Relaxed structures: Fm-3m TiN(100) on P4/mmm K2PdCl4(001)

5 cells of TiN(100) on 1 of K2PdCl4(001), with [031] along [100]; the film is strained by +4.7% and +4.7% in the plane and −1.7% along its normal. The learned potential PET-MAD placed the film on the substrate, for up to three pairs of terminations. DFT then relaxed up to 6 Å on each side of the interface, with the rest of the substrate held and the rest of the film rigid, and the same atoms of each slab alone.

The interface (20 Cl, 10 K, 30 N, 5 Pd and 30 Ti atoms), relaxed in r2SCAN+rVV10:
95
Lattice="7.0043 0 0 0 7.0043 0 0 0 46.08" pbc="T T F"
K 0.012 3.504 6.873
Cl 1.639 1.634 8.577
Cl 5.358 1.631 8.556
Cl 1.641 5.364 8.584
Cl 5.36 5.363 8.571
Pd 7.002 7.001 8.613
K 3.504 0.002 10.537
K 7.001 3.503 10.643
Pd 0 0 12.61
Cl 1.637 1.637 12.61
Cl 5.367 1.637 12.61
Cl 1.637 5.367 12.61
Cl 5.367 5.367 12.61
K 3.502 0 14.615
K 0 3.502 14.615
Pd 0 0 16.621
Cl 1.637 1.637 16.621
Cl 5.367 1.637 16.621
Cl 1.637 5.367 16.621
Cl 5.367 5.367 16.621
K 3.502 0 18.627
K 0 3.502 18.627
Pd 0 0 20.632
Cl 1.637 1.637 20.632
Cl 5.367 1.637 20.632
Cl 1.637 5.367 20.632
Cl 5.367 5.367 20.632
K 3.507 6.991 22.459
K 6.993 3.535 22.907
Cl 1.44 1.218 24.358
Cl 5.526 5.803 24.463
K 3.517 0.135 25.998
Pd 0.033 0.051 26.377
Cl 5.795 2.245 26.431
Cl 1.329 4.891 26.432
Ti 0.071 0.08 28.699
Ti 5.625 2.932 28.813
N 3.562 3.57 28.832
Ti 1.488 4.205 28.812
N 4.888 0.702 28.89
N 0.831 2.194 28.856
N 6.29 4.94 28.859
N 2.23 6.451 28.887
Ti 2.864 1.47 28.998
Ti 4.264 5.675 28.989
N 0.06 0.069 30.856
Ti 5.066 0.762 30.915
N 2.855 1.474 30.915
Ti 0.73 2.217 30.903
N 5.653 2.869 30.859
Ti 3.561 3.574 30.924
N 1.468 4.274 30.858
Ti 6.392 4.928 30.898
N 4.268 5.669 30.91
Ti 2.058 6.376 30.915
Ti 0.06 0.068 32.982
N 4.961 0.766 32.998
Ti 2.857 1.495 32.981
N 0.761 2.167 32.999
Ti 5.686 2.855 32.967
N 3.561 3.572 33.008
Ti 1.435 4.286 32.967
N 6.361 4.974 32.998
Ti 4.266 5.649 32.979
N 2.162 6.377 32.998
N 0.061 0.07 35.053
Ti 4.96 0.769 35.072
N 2.863 1.47 35.053
Ti 0.757 2.17 35.072
N 5.665 2.871 35.053
Ti 3.559 3.571 35.072
N 1.462 4.272 35.053
Ti 6.361 4.972 35.072
N 4.264 5.673 35.053
Ti 2.158 6.372 35.072
Ti 0.06 0.067 37.129
N 4.963 0.769 37.148
Ti 2.862 1.468 37.129
N 0.761 2.17 37.148
Ti 5.663 2.869 37.129
N 3.562 3.57 37.148
Ti 1.461 4.27 37.129
N 6.364 4.971 37.148
Ti 4.262 5.671 37.129
N 2.162 6.372 37.148
Ti 4.964 0.767 39.086
Ti 0.762 2.168 39.086
Ti 3.563 3.569 39.086
Ti 6.365 4.97 39.086
Ti 2.162 6.37 39.086
N 0.063 0.07 39.23
N 2.865 1.47 39.23
N 5.666 2.871 39.23
N 1.464 4.272 39.23
N 4.265 5.673 39.23

The slab of P4/mmm K2PdCl4(001) alone (20 Cl, 10 K and 5 Pd atoms), relaxed in r2SCAN+rVV10:
35
Lattice="7.0043 0 0 0 7.0043 0 0 0 33.6" pbc="T T F"
K 0.012 3.504 7.054
Cl 5.358 1.631 8.737
Cl 1.639 1.634 8.758
Cl 1.641 5.364 8.765
Cl 5.36 5.363 8.752
Pd 7.002 7.001 8.794
K 3.504 0.002 10.718
K 7.001 3.503 10.824
Pd 0 0 12.791
Cl 1.637 1.637 12.791
Cl 5.367 1.637 12.791
Cl 1.637 5.367 12.791
Cl 5.367 5.367 12.791
K 3.502 0 14.796
K 0 3.502 14.796
Pd 0 0 16.802
Cl 1.637 1.637 16.802
Cl 5.367 1.637 16.802
Cl 1.637 5.367 16.802
Cl 5.367 5.367 16.802
K 3.502 0 18.807
K 0 3.502 18.807
Pd 0 0 20.813
Cl 1.637 1.637 20.813
Cl 5.367 1.637 20.813
Cl 1.637 5.367 20.813
Cl 5.367 5.367 20.813
K 3.501 6.994 22.772
K 0 3.515 22.886
Pd 0 0 24.811
Cl 1.632 1.642 24.818
Cl 5.372 1.642 24.816
Cl 1.634 5.365 24.86
Cl 5.37 5.366 24.858
K 3.503 0.029 26.504

The strained slab of Fm-3m TiN(100) alone (30 N and 30 Ti atoms), relaxed in r2SCAN+rVV10:
60
Lattice="7.0043 0 0 0 7.0043 0 0 0 24" pbc="T T F"
N 4.966 0.772 6.789
N 0.763 2.172 6.789
N 3.565 3.573 6.789
N 6.367 4.974 6.789
N 2.164 6.375 6.789
Ti 0.062 0.07 6.931
Ti 2.864 1.471 6.931
Ti 5.666 2.872 6.931
Ti 1.463 4.273 6.931
Ti 4.265 5.674 6.931
N 0.062 0.071 8.87
Ti 4.965 0.771 8.907
N 2.864 1.472 8.87
Ti 0.763 2.172 8.907
N 5.666 2.872 8.87
Ti 3.565 3.573 8.907
N 1.463 4.273 8.87
Ti 6.366 4.974 8.907
N 4.265 5.674 8.87
Ti 2.164 6.375 8.907
Ti 0.062 0.071 10.952
N 4.966 0.772 10.983
Ti 2.864 1.472 10.952
N 0.763 2.172 10.983
Ti 5.666 2.873 10.952
N 3.565 3.573 10.983
Ti 1.463 4.274 10.952
N 6.366 4.974 10.983
Ti 4.265 5.675 10.952
N 2.164 6.375 10.983
N 0.065 0.072 13.027
Ti 4.964 0.772 13.045
N 2.867 1.473 13.027
Ti 0.761 2.172 13.045
N 5.668 2.874 13.027
Ti 3.563 3.573 13.045
N 1.466 4.275 13.027
Ti 6.364 4.974 13.045
N 4.268 5.676 13.027
Ti 2.162 6.375 13.045
Ti 0.064 0.07 15.103
N 4.967 0.771 15.122
Ti 2.865 1.471 15.103
N 0.764 2.172 15.122
Ti 5.667 2.871 15.103
N 3.566 3.573 15.122
Ti 1.464 4.272 15.103
N 6.368 4.974 15.122
Ti 4.266 5.673 15.103
N 2.165 6.375 15.122
Ti 4.968 0.77 17.06
Ti 0.765 2.17 17.06
Ti 3.567 3.571 17.06
Ti 6.369 4.972 17.06
Ti 2.166 6.373 17.06
N 0.067 0.072 17.204
N 2.868 1.473 17.204
N 5.67 2.874 17.204
N 1.467 4.275 17.204
N 4.269 5.676 17.204
